Relaxed structures: I41/amd YSi2(001) on I41/a BaAu2O4(110)

9 cells of YSi2(001) on 3 of BaAu2O4(110), with [2-10] along [1-10]; the film is strained by +4.0% and −4.2% in the plane and +0.4% along its normal. The learned potential PET-MAD placed the film on the substrate, for up to three pairs of terminations. DFT then relaxed up to 6 Å on each side of the interface, with the rest of the substrate held and the rest of the film rigid, and the same atoms of each slab alone.

The interface (48 Au, 24 Ba, 96 O, 72 Si and 36 Y atoms), relaxed in r2SCAN+rVV10:
276
Lattice="6.0173 6.8096 0 -14.568 6.8096 0 0 0 46.08" pbc="T T F"
Au -10.605 5.536 6.944
Au -3.743 5.536 6.944
Au 3.119 5.536 6.944
O -9.801 7.416 7.047
O -2.939 7.416 7.047
O 3.922 7.416 7.047
O -3.2 3.666 7.176
O -10.906 10.476 7.176
O -4.045 10.476 7.176
Ba -0.747 3.21 7.574
Ba -8.453 10.02 7.574
Ba -1.591 10.02 7.574
O -5.35 4.972 8.051
O 1.512 4.972 8.051
O -6.194 11.781 8.051
O -7.775 5.922 8.227
O -0.913 5.922 8.227
O -8.62 12.731 8.227
Au -12.914 6.715 8.803
Au -6.052 6.715 8.803
Au 0.81 6.715 8.803
Au -9.423 6.786 8.951
Au -2.561 6.786 8.951
Au 4.301 6.786 8.951
O 0.833 1.652 9.357
O -6.873 8.461 9.357
O -0.011 8.461 9.357
O -11.202 7.506 9.575
O -4.34 7.506 9.575
O 2.521 7.506 9.575
Ba -3.934 3.365 9.826
Ba 2.927 3.365 9.826
Ba -4.779 10.174 9.826
O -1.134 3.297 10.294
O -8.84 10.106 10.294
O -1.978 10.106 10.294
O -9.321 5.716 10.659
O -2.459 5.716 10.659
O 4.402 5.716 10.659
Au -0.221 1.679 11.073
Au -7.499 5.074 11.118
Au -0.637 5.074 11.118
Au -7.927 8.489 11.073
Au -1.065 8.489 11.073
Au -8.344 11.883 11.118
O -5.667 4.465 11.652
O 1.195 4.465 11.652
O -6.511 11.274 11.652
O -13.857 6.878 11.846
O -6.995 6.878 11.846
O -0.133 6.878 11.846
Ba -11.137 6.81 12.218
Ba -4.275 6.81 12.218
Ba 2.586 6.81 12.218
O -3.855 2.678 12.604
O -11.561 9.487 12.604
O -4.699 9.487 12.604
O -1.312 1.673 12.765
O -9.018 8.483 12.765
O -2.156 8.483 12.765
Au -5.569 3.405 13.354
Au -2.138 3.405 13.354
Au 1.293 3.405 13.354
Au -9.844 10.214 13.354
Au -6.413 10.214 13.354
Au -2.982 10.214 13.354
O -9.826 5.136 13.944
O -2.964 5.136 13.944
O 3.898 5.136 13.944
O -7.282 4.132 14.105
O -0.42 4.132 14.105
O -8.127 10.942 14.105
Ba 0 0 14.49
Ba -7.706 6.81 14.49
Ba -0.844 6.81 14.49
O -11.859 6.718 14.876
O -4.997 6.718 14.876
O 1.865 6.718 14.876
O 1.4 2.309 15.037
O -6.306 9.119 15.037
O 0.555 9.119 15.037
Au -3.642 1.702 15.626
Au -10.926 5.107 15.626
Au -4.064 5.107 15.626
Au 2.798 5.107 15.626
Au -11.348 8.512 15.626
Au -4.486 8.512 15.626
O -1.822 1.096 16.216
O -9.528 7.905 16.216
O -2.666 7.905 16.216
O -3.132 3.496 16.377
O -10.838 10.306 16.377
O -3.976 10.306 16.377
Ba -7.284 3.405 16.762
Ba -0.422 3.405 16.762
Ba -8.128 10.214 16.762
O -7.708 6.082 17.147
O -0.846 6.082 17.147
O -8.553 12.892 17.147
O -5.165 5.078 17.308
O 1.697 5.078 17.308
O -6.009 11.888 17.308
Au -12.853 6.81 17.898
Au -9.422 6.81 17.898
Au -5.991 6.81 17.898
Au -2.56 6.81 17.898
Au 0.871 6.81 17.898
Au 4.302 6.81 17.898
O 0.889 1.732 18.488
O -6.817 8.541 18.488
O 0.045 8.541 18.488
O -11.135 7.537 18.648
O -4.273 7.537 18.648
O 2.588 7.537 18.648
Ba 2.974 3.403 19.01
Ba -4.72 10.245 18.991
Ba -3.813 3.397 19.06
O -8.883 10.067 19.433
O -1.964 10.14 19.449
O -1.14 3.259 19.511
O -9.276 5.713 19.587
O -2.474 5.702 19.586
O 4.383 5.689 19.573
Au -8.348 11.855 20.145
Au -0.18 1.616 20.204
Au -7.457 5.106 20.19
Au -0.62 5.087 20.156
Au -7.892 8.495 20.152
Au -1.028 8.543 20.177
O 1.202 4.567 20.643
O -6.558 11.254 20.682
O -5.643 4.525 20.852
O -13.8 6.812 20.901
O -6.912 6.905 20.893
O -0.134 6.907 20.932
Ba -11.186 6.717 21.209
Ba 2.581 6.752 21.213
Ba -4.245 6.88 21.159
O -11.378 9.432 21.621
O -4.57 9.56 21.636
O -1.274 1.348 21.838
O -8.99 8.318 21.813
O -3.827 2.661 21.867
O -2.082 8.558 21.903
Au 1.498 3.168 22.506
Au -5.539 3.417 22.548
Au -6.286 9.964 22.585
Au -2.948 10.221 22.561
Au -2.126 3.32 22.713
Au -9.771 9.912 22.669
O -9.848 5.163 23.201
O -0.211 3.97 23.377
Ba -1.046 6.703 23.392
Ba -7.634 6.807 23.415
O -7.278 4.112 23.471
Ba -8.574 13.488 23.487
O -3.756 6.606 23.654
O -8.024 10.31 23.723
O 3.973 4.647 23.765
O -11.984 6.342 24.143
O 0.389 9.013 24.301
Si -10.901 5.19 24.484
Au -11.634 8.518 24.707
Si -0.167 3.63 25.006
Si -4.16 6.191 25.132
O 1.035 6.698 25.117
Au -5.338 9.644 25.085
O 0.098 2.046 25.24
Si 3.377 3.963 25.181
O -5.787 5.875 25.308
Au -2.619 4.283 25.373
Si 1.42 8.261 25.388
Si -7.909 9.975 25.409
Y -6.621 3.813 25.577
O -8.125 8.322 25.642
Si -3.564 8.445 26.143
Si -9.011 5.333 26.216
Si 3.872 7.171 26.348
Y 1.41 5.565 26.982
Y -9.966 8.049 27.041
Y -6.487 7.237 27.09
Y 0.307 1.755 27.378
Y -9.265 11.685 27.511
Y -2.552 6.253 27.619
Y -5.29 10.9 27.567
Y -3.506 2.611 27.659
Si -0.08 7.932 28.169
Si 2.847 3.289 28.303
Si -12.679 6.405 28.316
Si -5.163 4.842 28.409
Si -8.737 5.579 28.45
Si -0.943 4.094 28.465
Si -3.894 8.585 28.53
Si -7.744 9.454 28.497
Si 3.862 7.105 28.62
Si -8.339 7.517 29.65
Si -5.666 2.92 29.65
Si 3.264 5.14 29.693
Si -0.428 6.048 29.656
Si -4.578 6.687 29.707
Si -12.196 8.261 29.665
Si -3.3 10.506 29.727
Si -7.261 11.374 29.699
Si -1.524 2.235 29.76
Y 0.918 3.712 30.92
Y -3.026 4.484 30.901
Y -6.945 5.229 30.921
Y -10.809 6.006 30.874
Y 5.874 6.743 30.924
Y 1.918 7.496 30.884
Y -1.956 8.216 30.883
Y -5.902 9.007 30.917
Y -9.753 9.77 30.893
Si -1.591 2.199 32.04
Si -5.497 2.955 32.04
Si 3.37 5.225 32.04
Si -0.536 5.982 32.04
Si -4.441 6.738 32.04
Si -8.347 7.495 32.04
Si -12.253 8.252 32.04
Si -3.386 10.521 32.04
Si -7.292 11.278 32.04
Si 0.365 1.829 33.28
Si -3.54 2.586 33.28
Si 1.421 5.612 33.28
Si -2.485 6.369 33.28
Si -6.391 7.125 33.28
Si -10.297 7.882 33.28
Si -1.429 10.152 33.28
Si -5.335 10.909 33.28
Si -9.241 11.665 33.28
Y 2.844 3.34 34.406
Y -1.062 4.097 34.406
Y -4.968 4.853 34.406
Y -8.874 5.61 34.406
Y -12.78 6.366 34.406
Y 3.9 7.123 34.406
Y -0.006 7.88 34.406
Y -3.912 8.636 34.406
Y -7.818 9.393 34.406
Si 0.361 1.825 35.599
Si -3.545 2.582 35.599
Si 1.416 5.608 35.599
Si -2.49 6.365 35.599
Si -6.395 7.121 35.599
Si -10.301 7.878 35.599
Si -1.434 10.148 35.599
Si -5.34 10.905 35.599
Si -9.246 11.661 35.599
Si 0.893 3.716 36.859
Si -3.012 4.473 36.859
Si -6.918 5.23 36.859
Si -10.824 5.986 36.859
Si 5.855 6.743 36.859
Si 1.949 7.5 36.859
Si -1.957 8.256 36.859
Si -5.863 9.013 36.859
Si -9.769 9.769 36.859
Y -1.594 2.201 38.042
Y -5.5 2.958 38.042
Y 3.367 5.228 38.042
Y -0.539 5.985 38.042
Y -4.445 6.741 38.042
Y -8.351 7.498 38.042
Y -12.257 8.255 38.042
Y -3.389 10.524 38.042
Y -7.295 11.281 38.042
Si 0.883 3.713 39.154
Si -3.022 4.469 39.154
Si -6.928 5.226 39.154
Si -10.834 5.982 39.154
Si 5.845 6.739 39.154
Si 1.939 7.496 39.154
Si -1.967 8.252 39.154
Si -5.873 9.009 39.154
Si -9.778 9.765 39.154

The strained slab of I41/amd YSi2(001) alone (72 Si and 36 Y atoms), relaxed in r2SCAN+rVV10:
108
Lattice="6.0173 6.8096 0 -14.568 6.8096 0 0 0 26.88" pbc="T T F"
Si 2.88 3.319 6.974
Si -1.026 4.075 6.974
Si -4.932 4.832 6.973
Si -8.837 5.589 6.974
Si -12.744 6.346 6.974
Si 3.936 7.102 6.974
Si 0.029 7.858 6.974
Si -3.876 8.615 6.974
Si -7.782 9.372 6.974
Y 0.398 1.806 8.091
Y -3.508 2.563 8.091
Y 1.454 5.59 8.091
Y -2.452 6.346 8.091
Y -6.358 7.103 8.09
Y -10.264 7.859 8.09
Y -1.397 10.129 8.091
Y -5.302 10.886 8.09
Y -9.208 11.643 8.091
Si 2.877 3.32 9.248
Si -1.029 4.077 9.248
Si -4.935 4.833 9.248
Si -8.841 5.59 9.248
Si -12.746 6.346 9.248
Si 3.933 7.103 9.248
Si 0.027 7.86 9.248
Si -3.879 8.616 9.248
Si -7.785 9.373 9.248
Si -1.551 2.184 10.499
Si -5.457 2.941 10.499
Si 3.411 5.21 10.499
Si -0.495 5.967 10.499
Si -4.401 6.724 10.499
Si -8.307 7.48 10.499
Si -12.213 8.237 10.499
Si -3.345 10.507 10.499
Si -7.251 11.263 10.499
Y 0.932 3.699 11.688
Y -2.974 4.456 11.688
Y -6.88 5.212 11.688
Y -10.786 5.969 11.688
Y 5.893 6.726 11.688
Y 1.987 7.482 11.688
Y -1.919 8.239 11.688
Y -5.825 8.995 11.688
Y -9.73 9.752 11.688
Si -1.55 2.184 12.815
Si -5.456 2.941 12.815
Si 3.412 5.21 12.815
Si -0.494 5.967 12.815
Si -4.4 6.724 12.815
Si -8.306 7.48 12.815
Si -12.212 8.237 12.815
Si -3.345 10.507 12.815
Si -7.25 11.263 12.815
Si 0.407 1.814 14.056
Si -3.499 2.571 14.056
Si 1.462 5.598 14.056
Si -2.444 6.354 14.056
Si -6.349 7.111 14.056
Si -10.255 7.867 14.056
Si -1.388 10.137 14.056
Si -5.294 10.894 14.056
Si -9.2 11.65 14.056
Y 2.885 3.325 15.182
Y -1.021 4.082 15.182
Y -4.926 4.838 15.182
Y -8.832 5.595 15.182
Y -12.738 6.352 15.182
Y 3.941 7.108 15.182
Y 0.035 7.865 15.182
Y -3.871 8.622 15.182
Y -7.777 9.378 15.182
Si 0.402 1.81 16.374
Si -3.504 2.567 16.374
Si 1.458 5.593 16.374
Si -2.448 6.35 16.374
Si -6.354 7.107 16.374
Si -10.26 7.863 16.374
Si -1.393 10.133 16.374
Si -5.298 10.89 16.374
Si -9.204 11.646 16.374
Si 0.935 3.702 17.635
Si -2.971 4.458 17.635
Si -6.877 5.215 17.635
Si -10.783 5.972 17.635
Si 5.896 6.728 17.635
Si 1.99 7.485 17.635
Si -1.916 8.242 17.635
Si -5.821 8.998 17.635
Si -9.727 9.755 17.635
Y -1.553 2.187 18.818
Y -5.459 2.943 18.818
Y 3.408 5.213 18.818
Y -0.498 5.97 18.818
Y -4.403 6.726 18.818
Y -8.309 7.483 18.818
Y -12.215 8.24 18.818
Y -3.348 10.51 18.818
Y -7.254 11.266 18.818
Si 0.925 3.698 19.929
Si -2.981 4.455 19.929
Si -6.887 5.211 19.929
Si -10.793 5.968 19.929
Si 5.886 6.724 19.929
Si 1.98 7.481 19.929
Si -1.925 8.238 19.929
Si -5.831 8.994 19.929
Si -9.737 9.751 19.929
